Relaxed structures: monolayer Bi2Te3 on TiSe2

The learned potential PET-MAD placed the sheet on the contact. DFT then relaxed the sheet and the contact's outer planes.

The sheet on a slab of the contact (Bi18Se52Te27Ti26), relaxed in r2SCAN+rVV10:
123
Lattice="13.1162 0 0 -6.5581 11.359 0 0 0 34.0691" pbc="T T F"
Se 5.549 0.291 7.064
Se 9.08 1.165 7.064
Se -0.505 2.039 7.064
Se 3.027 2.913 7.064
Se 6.558 3.786 7.064
Se 10.089 4.66 7.064
Se 0.504 5.534 7.064
Se 4.036 6.408 7.064
Se 7.567 7.281 7.064
Se -2.018 8.155 7.064
Se 1.513 9.029 7.064
Se 5.045 9.903 7.064
Se -4.54 10.777 7.064
Ti 11.098 0.583 8.551
Ti 1.513 1.456 8.551
Ti 5.045 2.33 8.551
Ti 8.576 3.204 8.551
Ti -1.009 4.078 8.551
Ti 2.522 4.951 8.551
Ti 6.054 5.825 8.551
Ti -3.531 6.699 8.551
Ti 0 7.573 8.551
Ti 3.531 8.446 8.551
Ti 7.063 9.32 8.551
Ti -2.522 10.194 8.551
Ti 1.009 11.068 8.551
Se 0 0 10.031
Se 3.531 0.874 10.031
Se 7.063 1.748 10.031
Se 10.594 2.621 10.031
Se 1.009 3.495 10.031
Se 4.54 4.369 10.031
Se 8.071 5.243 10.031
Se -1.513 6.116 10.031
Se 2.018 6.99 10.031
Se 5.549 7.864 10.031
Se -4.036 8.738 10.031
Se -0.505 9.611 10.031
Se 3.027 10.485 10.031
Se -4.536 10.778 13.019
Se 5.571 0.308 13.06
Se 9.074 1.172 13.085
Se -0.525 2.049 13.055
Se 3.032 2.931 13.059
Se 6.571 3.785 13.086
Se 10.088 4.649 13.084
Se 0.503 5.537 13.085
Se 4.038 6.4 13.082
Se 7.574 7.255 13.053
Se -1.998 8.146 13.057
Se 1.519 9.031 13.084
Se 5.029 9.893 13.052
Ti 11.1 0.573 14.546
Ti 1.504 1.455 14.505
Ti -3.52 6.701 14.547
Ti 7.072 9.308 14.498
Ti -2.513 10.203 14.507
Ti 5.043 2.333 14.556
Ti 8.579 3.202 14.594
Ti -1.013 4.079 14.567
Ti 2.516 4.949 14.561
Ti 6.059 5.814 14.566
Ti 0.009 7.58 14.561
Ti 3.54 8.434 14.558
Ti 1.019 11.07 14.57
Se 3.511 0.873 15.99
Se 1.002 3.474 16.03
Se 5.576 7.869 16.023
Se -4.027 8.758 15.982
Se -0.517 9.629 16.032
Se 3.039 10.477 16.049
Se -6.545 11.342 15.98
Se 7.052 1.75 16.065
Se 10.602 2.606 16.059
Se 4.536 4.367 16.054
Se 8.085 5.257 16.059
Se -1.511 6.127 16.051
Se 2.022 6.99 16.061
Te 8.668 0.636 19.427
Te -2.273 4.426 19.429
Te 2.116 4.429 19.445
Te 6.468 4.41 19.426
Te -0.078 8.187 19.445
Te 4.268 8.211 19.448
Te 4.312 0.617 19.458
Te -0.081 0.657 19.464
Te -4.476 8.19 19.463
Bi 8.66 3.157 21.143
Bi -0.08 3.173 21.168
Bi 4.299 3.158 21.163
Bi -2.27 6.931 21.166
Bi 2.101 6.942 21.174
Bi 6.458 6.935 21.166
Bi -4.453 10.728 21.177
Bi -0.071 10.719 21.163
Bi 4.28 10.738 21.165
Te 2.098 1.897 23.214
Te 6.482 1.891 23.216
Te 10.845 1.903 23.216
Te -0.09 5.689 23.23
Te 4.284 5.669 23.228
Te 8.655 5.678 23.216
Te -2.262 9.47 23.215
Te 2.114 9.467 23.228
Te 6.474 9.461 23.212
Bi -0.084 0.634 25.269
Bi 4.292 0.632 25.269
Bi 8.664 0.635 25.273
Bi -2.273 4.42 25.274
Bi 2.102 4.417 25.279
Bi 6.476 4.415 25.273
Bi -4.457 8.203 25.269
Bi -0.083 8.207 25.28
Bi 4.29 8.204 25.278
Te -0.089 3.152 26.989
Te 4.287 3.155 26.989
Te 8.661 3.156 26.992
Te -2.27 6.947 26.989
Te 2.104 6.942 26.993
Te 6.482 6.94 26.988
Te -4.456 10.73 26.981
Te -0.084 10.736 26.99
Te 4.292 10.727 26.988

The sheet on a slab of the contact (Bi24Se76Te36Ti38), relaxed in r2SCAN+rVV10:
174
Lattice="0 15.1453 0 -13.1162 -7.5726 0 0 0 34.3878" pbc="T T F"
Se -9.895 -5.181 7.055
Se -11.966 -2.391 7.055
Se -8.514 -1.993 7.055
Se -5.062 -1.594 7.055
Se -10.585 0.797 7.055
Se -7.133 1.196 7.055
Se -3.682 1.594 7.055
Se -0.23 1.993 7.055
Se -12.656 3.587 7.055
Se -9.204 3.986 7.055
Se -5.753 4.384 7.055
Se -2.301 4.783 7.055
Se -11.275 6.776 7.055
Se -7.824 7.174 7.055
Se -4.372 7.573 7.055
Se -0.92 7.971 7.055
Se -6.443 10.363 7.055
Se -2.991 10.761 7.055
Se -1.611 13.95 7.055
Ti -11.505 -6.377 8.609
Ti -10.125 -3.188 8.609
Ti -6.673 -2.79 8.609
Ti -12.196 -0.399 8.609
Ti -8.744 0 8.609
Ti -5.293 0.399 8.609
Ti -1.841 0.797 8.609
Ti -10.815 2.79 8.609
Ti -7.364 3.188 8.609
Ti -3.912 3.587 8.609
Ti -0.46 3.986 8.609
Ti -12.886 5.58 8.609
Ti -9.434 5.978 8.609
Ti -5.983 6.377 8.609
Ti -2.531 6.775 8.609
Ti -8.054 9.167 8.609
Ti -4.602 9.565 8.609
Ti -1.151 9.964 8.609
Ti -3.221 12.754 8.609
Se -11.735 -4.384 10.155
Se -8.284 -3.986 10.155
Se -10.355 -1.196 10.155
Se -6.903 -0.797 10.155
Se -3.452 -0.399 10.155
Se 0 0 10.155
Se -12.426 1.594 10.155
Se -8.974 1.993 10.155
Se -5.523 2.391 10.155
Se -2.071 2.79 10.155
Se -11.045 4.783 10.155
Se -7.594 5.181 10.155
Se -4.142 5.58 10.155
Se -0.69 5.978 10.155
Se -9.665 7.971 10.155
Se -6.213 8.37 10.155
Se -2.761 8.768 10.155
Se -4.832 11.558 10.155
Se -1.381 11.957 10.155
Se -5.072 -1.593 13.144
Se -8.546 -1.995 13.215
Se -7.161 1.216 13.224
Se -3.679 1.621 13.201
Se -0.207 2.009 13.248
Se -12.63 3.583 13.242
Se -4.37 7.538 13.25
Se -6.456 10.327 13.199
Se -2.973 10.732 13.177
Se -1.578 13.959 13.181
Se -9.897 -5.192 13.263
Se -11.97 -2.392 13.273
Se -10.598 0.801 13.266
Se -9.206 3.993 13.289
Se -5.763 4.388 13.273
Se -2.295 4.783 13.267
Se -11.249 6.779 13.27
Se -7.825 7.153 13.284
Se -0.91 7.95 13.256
Ti -6.668 -2.803 14.696
Ti -5.293 0.395 14.706
Ti -1.85 0.796 14.738
Ti -4.592 9.566 14.737
Ti -3.218 12.753 14.671
Ti -11.513 -6.389 14.822
Ti -10.121 -3.206 14.806
Ti -12.183 -0.408 14.826
Ti -8.733 -0.014 14.781
Ti -10.802 2.78 14.831
Ti -7.357 3.187 14.826
Ti -3.915 3.594 14.803
Ti -0.463 3.981 14.823
Ti -12.885 5.574 14.778
Ti -5.981 6.382 14.837
Ti -2.523 6.781 14.816
Ti -8.055 9.156 14.806
Ti -1.136 9.964 14.766
Ti -9.434 5.97 14.857
Se -3.465 -0.422 16.243
Se -4.819 11.576 16.238
Se -8.244 -3.972 16.319
Se -6.874 -0.823 16.271
Se -0.035 -0.003 16.33
Se -5.514 2.344 16.329
Se -2.084 2.76 16.342
Se -6.184 8.396 16.346
Se -2.763 8.799 16.324
Se -1.416 11.974 16.281
Se -11.732 -4.386 16.377
Se -10.333 -1.205 16.363
Se -12.443 1.604 16.365
Se -8.968 1.966 16.37
Se -11.073 4.787 16.38
Se -7.584 5.171 16.401
Se -4.132 5.572 16.376
Se -0.691 5.979 16.384
Se -9.659 7.986 16.387
Te -9.59 -3.896 19.764
Te -11.764 -0.111 19.763
Te -7.397 -0.088 19.774
Te -2.998 -0.102 19.784
Te -9.569 3.679 19.755
Te -5.2 3.691 19.762
Te -0.821 3.679 19.765
Te -3.025 7.447 19.767
Te -11.745 7.452 19.761
Te -7.403 7.453 19.756
Te -5.219 11.236 19.782
Te -0.818 11.227 19.774
Bi -11.759 -5.16 21.485
Bi -9.583 -1.368 21.487
Bi -5.205 -1.368 21.491
Bi -11.755 2.406 21.485
Bi -7.388 2.425 21.483
Bi -3.008 2.424 21.49
Bi -9.573 6.195 21.478
Bi -5.207 6.198 21.483
Bi -0.83 6.196 21.488
Bi -7.404 9.98 21.484
Bi -3.019 9.973 21.492
Bi -0.817 13.766 21.488
Te -11.761 -2.639 23.535
Te -7.388 -2.636 23.538
Te -9.566 1.15 23.546
Te -0.833 1.146 23.54
Te -5.2 1.153 23.542
Te -3.02 4.944 23.542
Te -5.209 8.728 23.545
Te -0.828 8.725 23.539
Te -3.017 12.509 23.537
Te -11.758 4.931 23.553
Te -7.389 4.94 23.559
Te -9.58 8.718 23.552
Bi -9.574 -3.902 25.598
Bi -11.757 -0.111 25.599
Bi -7.386 -0.111 25.598
Bi -3.018 -0.113 25.598
Bi -9.572 3.675 25.6
Bi -5.205 3.677 25.6
Bi -0.833 3.673 25.598
Bi -11.761 7.456 25.6
Bi -7.391 7.46 25.601
Bi -3.02 7.465 25.599
Bi -5.204 11.248 25.598
Bi -0.83 11.248 25.599
Te -11.762 -5.159 27.313
Te -9.575 -1.373 27.312
Te -5.201 -1.373 27.316
Te -11.763 2.409 27.315
Te -7.385 2.411 27.317
Te -3.013 2.412 27.314
Te -9.577 6.198 27.319
Te -5.201 6.201 27.316
Te -0.831 6.199 27.31
Te -7.391 9.99 27.316
Te -3.019 9.986 27.315
Te -0.833 13.768 27.317
